Relaxed surfaces of LaRuSn3 (Pm-3n)

Miller indices refer to the conventional cell with roughly a = 9.8 Å. A slab's termination, or an adsorbate's site, needn't be the most stable one. Unless it was free, the lattice is the bulk crystal's, which may come from another functional.

A (100) slab (16 La, 16 Ru and 48 Sn atoms), relaxed in r2SCAN with the first 40 atoms held:
80
Lattice="9.8223 0 0 0 9.8223 0 0 0 33.7307" pbc="T T F"
Sn 3.106 0 12.731
Sn 6.717 0 12.731
Sn 3.357 4.911 12.983
Sn 6.465 4.911 12.983
Ru 2.456 2.456 13.633
Ru 7.367 2.456 13.633
La 0 4.911 13.633
Ru 2.456 7.367 13.633
Ru 7.367 7.367 13.633
Sn 0 1.554 14.283
Sn 0 8.268 14.283
Sn 4.911 1.806 14.535
Sn 4.911 8.017 14.535
La 2.456 0 16.088
La 7.367 0 16.088
Sn 1.806 3.357 16.088
Sn 8.017 3.357 16.088
La 4.911 4.911 16.088
Sn 1.806 6.465 16.088
Sn 8.017 6.465 16.088
Sn 4.911 1.806 17.642
Sn 4.911 8.017 17.642
Sn 0 1.554 17.894
Sn 0 8.268 17.894
Ru 2.456 2.456 18.544
Ru 7.367 2.456 18.544
La 0 4.911 18.544
Ru 2.456 7.367 18.544
Ru 7.367 7.367 18.544
Sn 3.357 4.911 19.194
Sn 6.465 4.911 19.194
Sn 3.106 0 19.446
Sn 6.717 0 19.446
La 0 0 21
La 4.911 2.456 21
Sn 1.554 3.106 21
Sn 8.268 3.106 21
Sn 1.554 6.717 21
Sn 8.268 6.717 21
La 4.911 7.367 21
Sn 4.911 2.27 7.745
Sn 4.911 7.553 7.745
Sn 0 1.53 8.231
Sn 0 8.292 8.231
Sn 3.384 4.911 8.52
Sn 6.438 4.911 8.52
La 0 4.911 8.8
Ru 2.455 2.476 8.864
Ru 7.367 2.476 8.864
Ru 2.455 7.347 8.864
Ru 7.367 7.347 8.864
Sn 3.05 0 9.35
Sn 6.772 0 9.35
La 4.911 2.367 11.105
La 4.911 7.455 11.105
Sn 1.585 3.188 11.196
Sn 8.237 3.188 11.196
Sn 1.585 6.634 11.196
Sn 8.237 6.634 11.196
La 0 0 11.286
Sn 3.111 0 22.556
Sn 6.711 0 22.556
Sn 3.303 4.911 22.743
Sn 6.52 4.911 22.743
Ru 2.451 2.432 23.431
Ru 7.371 2.432 23.431
La 0 4.911 23.396
Ru 2.451 7.39 23.431
Ru 7.371 7.39 23.431
Sn 0 1.603 24.14
Sn 0 8.219 24.14
Sn 4.911 1.76 24.487
Sn 4.911 8.062 24.487
La 4.911 4.911 25.499
La 2.49 0 25.819
La 7.332 0 25.819
Sn 1.709 3.332 25.987
Sn 8.114 3.332 25.987
Sn 1.709 6.491 25.987
Sn 8.114 6.491 25.987

A (110) slab (16 La, 16 Ru and 48 Sn atoms), relaxed in r2SCAN with the first 30 atoms held:
80
Lattice="9.8223 0 0 0 13.8908 0 0 0 29.5308" pbc="T T F"
Sn 3.357 2.196 12.569
Sn 6.465 2.196 12.569
Sn 1.554 4.749 12.569
Sn 8.268 4.749 12.569
La 0 1.736 13.029
La 4.911 5.209 13.029
Sn 3.106 8.044 13.667
Sn 6.717 8.044 13.667
Sn 0 10.24 13.668
Sn 4.911 10.596 13.668
Sn 1.806 12.792 13.667
Sn 8.017 12.792 13.667
La 4.911 0 14.765
Ru 2.456 3.473 14.765
Ru 7.367 3.473 14.765
La 0 6.945 14.765
Ru 2.456 10.418 14.765
Ru 7.367 10.418 14.765
Sn 1.806 1.099 15.864
Sn 8.017 1.099 15.864
Sn 4.911 3.295 15.863
Sn 0 3.651 15.863
Sn 3.106 5.847 15.864
Sn 6.717 5.847 15.864
La 4.911 8.682 16.502
La 0 12.154 16.502
Sn 1.554 9.141 16.961
Sn 8.268 9.141 16.961
Sn 3.357 11.695 16.961
Sn 6.465 11.695 16.961
Ru 2.475 10.457 8.307
Ru 7.347 10.457 8.307
Sn 4.911 9.856 8.532
La 0 13.666 8.525
Sn 0 10.47 8.824
Sn 3.312 12.885 8.833
Sn 6.51 12.885 8.833
Sn 1.832 7.943 8.852
Sn 7.991 7.943 8.852
La 4.911 1.825 9.624
La 0 5.226 9.652
Sn 3.386 4.776 10.022
Sn 6.436 4.776 10.022
Sn 1.563 2.289 10.057
Sn 8.259 2.289 10.057
Sn 4.911 7.929 10.968
La 2.538 10.408 11.086
La 7.284 10.408 11.086
Ru 2.447 0.064 11.308
Ru 7.375 0.064 11.308
Ru 2.438 6.89 11.329
Ru 7.385 6.89 11.329
Sn 0 12.632 11.338
Sn 0 8.066 11.443
Sn 4.911 12.88 11.492
Sn 0 5.935 18.038
Sn 4.911 1.12 18.088
Sn 4.911 5.687 18.193
Ru 2.464 7.01 18.222
Ru 7.358 7.01 18.222
Ru 2.474 13.835 18.201
Ru 7.349 13.835 18.201
La 2.373 3.462 18.445
La 7.449 3.462 18.445
Sn 0 0.983 18.563
Sn 3.348 9.234 19.474
Sn 6.474 9.234 19.474
Sn 1.525 11.722 19.509
Sn 8.297 11.722 19.509
La 0 8.77 19.907
La 4.911 12.171 19.879
Sn 3.079 0.998 20.679
Sn 6.743 0.998 20.679
Sn 4.911 3.525 20.707
Sn 1.599 5.939 20.698
Sn 8.224 5.939 20.698
Sn 0 2.911 20.999
La 4.911 6.721 21.006
Ru 2.436 3.512 21.224
Ru 7.386 3.512 21.224

A (210) slab (24 La, 24 Ru and 72 Sn atoms), relaxed in r2SCAN with the first 52 atoms held:
120
Lattice="9.8223 0 0 0 21.9633 0 0 0 29.1087" pbc="T T F"
Sn 4.911 2.197 12.035
Ru 2.456 3.295 12.213
Ru 7.367 3.295 12.213
La 0 8.785 12.213
Ru 2.456 14.276 12.213
Ru 7.367 14.276 12.213
Sn 3.357 8.204 12.503
Sn 6.465 8.204 12.503
Sn 1.806 11.677 12.504
Sn 8.017 11.677 12.504
Sn 3.106 18.96 12.616
Sn 6.717 18.96 12.616
Sn 4.911 13.76 13.197
Sn 0 14.098 13.31
La 0 17.571 13.311
Sn 0 21.043 13.312
Sn 4.911 21.381 13.424
Sn 3.106 16.181 14.006
Sn 6.717 16.181 14.006
Sn 1.806 1.501 14.117
Sn 8.017 1.501 14.117
Sn 3.357 4.974 14.118
Sn 6.465 4.974 14.118
La 0 4.393 14.409
Ru 2.456 9.884 14.409
Ru 7.367 9.884 14.409
Ru 2.456 20.865 14.409
Ru 7.367 20.865 14.409
Sn 4.911 10.981 14.587
Sn 1.554 7.396 14.926
Sn 8.268 7.396 14.926
Sn 0 10.868 14.925
La 4.911 2.196 15.507
La 4.911 7.687 15.507
La 2.456 13.178 15.507
La 7.367 13.178 15.507
La 4.911 18.669 15.507
Sn 0 15.488 16.09
Sn 1.554 18.96 16.089
Sn 8.268 18.96 16.089
Sn 4.911 15.375 16.427
La 0 0 16.605
Ru 2.456 5.491 16.605
Ru 7.367 5.491 16.605
Ru 2.456 16.473 16.605
Ru 7.367 16.473 16.605
Sn 1.806 2.891 16.897
Sn 8.017 2.891 16.897
Sn 3.357 21.382 16.896
Sn 6.465 21.382 16.896
Sn 3.106 10.175 17.009
Sn 6.717 10.175 17.009
Sn 2.348 20.139 8.136
Sn 7.474 20.139 8.136
Sn 2.615 5.817 8.209
Sn 7.207 5.817 8.209
Sn 4.911 0.347 8.323
Ru 2.423 0.863 8.333
Ru 7.399 0.863 8.333
Sn 0 0.099 8.532
La 0 3.38 8.828
Sn 0 7.175 9.069
Sn 4.911 8.082 9.133
Sn 3.303 3.072 9.512
Sn 6.52 3.072 9.512
Sn 1.688 10.293 9.618
Sn 8.134 10.293 9.618
Sn 3.405 13.576 9.736
Sn 6.418 13.576 9.736
Ru 2.509 7.851 10.034
Ru 7.314 7.851 10.034
La 0 13.064 10.03
Sn 4.911 19.703 9.994
Ru 2.507 18.513 10.174
Ru 7.316 18.513 10.174
Sn 1.56 16.079 10.338
Sn 8.262 16.079 10.338
Sn 0 19.36 10.282
La 2.44 0.048 10.958
La 7.382 0.048 10.958
La 4.911 16.505 10.992
La 4.911 5.47 11.233
La 4.911 10.88 11.298
Sn 1.512 5.661 11.412
Sn 8.31 5.661 11.412
Sn 0 2.223 11.807
Sn 4.911 4.859 17.648
Sn 0 12.272 17.7
Sn 0 5.338 17.805
La 0 8.878 17.784
Sn 4.911 12.505 17.901
Sn 3.147 7.364 18.296
Sn 6.676 7.364 18.296
Sn 3.316 18.253 18.504
Sn 6.506 18.253 18.504
Sn 1.734 14.739 18.631
Sn 8.089 14.739 18.631
Ru 2.486 1.1 18.695
Ru 7.337 1.1 18.695
Ru 2.423 12.072 18.72
Ru 7.399 12.072 18.72
La 0 17.653 18.784
Sn 4.911 2.159 19.153
Sn 0 2.027 19.434
Sn 1.518 20.714 19.439
Sn 8.304 20.714 19.439
La 4.911 15.255 19.545
La 4.911 20.905 19.701
La 2.413 4.47 19.882
La 7.409 4.47 19.882
La 4.911 9.726 19.993
Ru 2.527 7.72 20.702
Ru 7.296 7.72 20.702
Sn 1.61 10.194 20.651
Sn 8.212 10.194 20.651
Sn 0 7.033 20.788
La 0 13.079 20.925
Sn 4.911 6.525 21.063
Sn 3.401 12.633 21.265
Sn 6.421 12.633 21.265

A (211) slab (24 La, 24 Ru and 72 Sn atoms), relaxed in r2SCAN with the first 52 atoms held:
120
Lattice="13.8908 0 0 0 17.0127 0 0 0 27.8772" pbc="T T F"
Sn 5.847 2.69 11.83
Sn 5.848 5.816 11.831
Sn 8.044 11.196 11.83
Sn 8.043 14.323 11.831
Ru 3.473 1.418 11.934
Ru 10.418 1.418 11.934
Ru 3.473 9.924 11.934
Ru 10.418 9.924 11.934
Sn 12.792 0.145 12.037
Sn 1.097 5.526 12.036
Sn 1.099 8.652 12.037
Sn 12.794 14.032 12.036
Sn 9.141 7.611 12.465
Sn 4.749 16.117 12.465
La 8.682 4.253 12.936
La 5.209 12.76 12.936
Sn 8.044 0.896 13.099
Sn 5.847 9.402 13.099
Sn 3.295 3.731 13.305
Sn 10.596 12.238 13.305
Sn 2.196 0.145 13.938
La 0 2.835 13.939
Sn 11.695 5.526 13.939
Ru 0 7.089 13.939
La 3.473 7.089 13.939
Ru 6.945 7.089 13.939
Sn 11.695 8.652 13.938
La 0 11.342 13.939
Sn 2.196 14.032 13.939
Ru 0 15.595 13.939
Ru 6.945 15.595 13.939
La 10.418 15.595 13.939
Sn 10.596 1.94 14.572
Sn 3.295 10.446 14.572
Sn 5.847 4.775 14.778
Sn 8.044 13.281 14.778
La 5.209 1.418 14.941
La 8.682 9.924 14.941
Sn 9.141 6.567 15.412
Sn 4.749 15.073 15.412
Sn 12.794 0.145 15.841
Sn 1.099 5.526 15.84
Sn 1.097 8.652 15.841
Sn 12.792 14.032 15.84
Ru 3.473 4.253 15.944
Ru 10.418 4.253 15.944
Ru 3.473 12.76 15.944
Ru 10.418 12.76 15.944
Sn 8.044 2.981 16.047
Sn 5.848 8.361 16.046
Sn 5.847 11.487 16.047
Sn 8.043 16.867 16.046
Sn 12.846 8.457 7.698
Sn 1.045 16.963 7.698
Sn 1.298 2.942 7.909
Sn 12.593 11.449 7.909
Ru 10.717 7.137 8.298
Ru 3.174 15.643 8.298
Sn 11.769 4.749 8.362
Sn 2.122 13.255 8.362
La 12.25 1.468 8.997
La 1.64 9.974 8.997
Sn 1.063 6.579 9.1
Sn 12.828 15.085 9.1
Sn 3.74 1.052 9.18
Sn 10.151 9.559 9.18
Sn 9.258 2.76 9.743
Sn 8.941 5.91 9.702
Sn 4.633 11.266 9.743
Sn 4.95 14.416 9.702
La 3.66 4.307 9.909
La 10.231 12.813 9.909
Ru 0.038 4.252 9.973
Ru 13.853 12.758 9.973
La 6.933 0.177 10.188
Ru 7.094 4.224 10.243
La 6.958 8.683 10.188
Ru 6.797 12.73 10.243
Sn 3.6 7.629 10.544
Sn 10.29 16.136 10.544
Sn 1.175 1.971 10.764
La 11.979 7.112 10.79
Sn 12.716 10.477 10.764
La 1.912 15.619 10.79
Sn 11.699 3.725 11.381
Sn 2.191 12.231 11.381
Sn 2.191 1.946 16.496
Sn 11.699 10.452 16.496
Sn 12.716 3.7 17.114
La 11.979 7.065 17.087
Sn 1.175 12.206 17.114
La 1.912 15.571 17.087
Sn 3.6 6.548 17.333
Sn 10.29 15.054 17.333
Ru 6.797 1.447 17.634
Ru 7.094 9.953 17.634
La 6.958 5.494 17.689
La 6.933 14 17.689
Ru 13.853 1.419 17.905
Ru 0.038 9.926 17.905
La 10.231 1.364 17.968
La 3.66 9.871 17.968
Sn 4.633 2.911 18.134
Sn 9.258 11.418 18.134
Sn 8.941 8.268 18.175
Sn 4.95 16.774 18.175
Sn 10.151 4.619 18.697
Sn 3.74 13.125 18.697
Sn 1.063 7.598 18.778
Sn 12.828 16.105 18.778
La 1.64 4.203 18.881
La 12.25 12.709 18.881
Sn 2.122 0.922 19.516
Sn 11.769 9.429 19.516
Ru 10.717 7.041 19.58
Ru 3.174 15.547 19.58
Sn 12.593 2.729 19.968
Sn 1.298 11.235 19.968
Sn 12.846 5.721 20.179
Sn 1.045 14.227 20.179
